Relaxed surfaces of TiN2Li2 (P-3m1)

Miller indices refer to the conventional cell with roughly a = 3.1 Å, c = 5.4 Å. A slab's termination, or an adsorbate's site, needn't be the most stable one. Unless it was free, the lattice is the bulk crystal's, which may come from another functional.

A (0001) slab (8 Li, 8 N and 4 Ti atoms), relaxed in r2SCAN with the first 6 atoms held:
20
Lattice="3.0659 0 0 -1.5329 2.6551 0 0 0 34.8148" pbc="T T F"
Ti 0 0 14.719
N 0 1.77 15.857
Li 1.533 0.885 16.712
Li 0 1.77 18.103
N 1.533 0.885 18.958
Ti 0 0 20.096
Li 0 1.77 7.346
N 1.533 0.885 8.224
Ti 0 0 9.353
N 0 1.77 10.492
Li 1.533 0.885 11.34
Li 0 1.77 12.73
N 1.533 0.885 13.581
N 0 1.77 21.233
Li 1.533 0.885 22.084
Li 0 1.77 23.474
N 1.533 0.885 24.323
Ti 0 0 25.462
N 0 1.77 26.591
Li 1.533 0.885 27.469
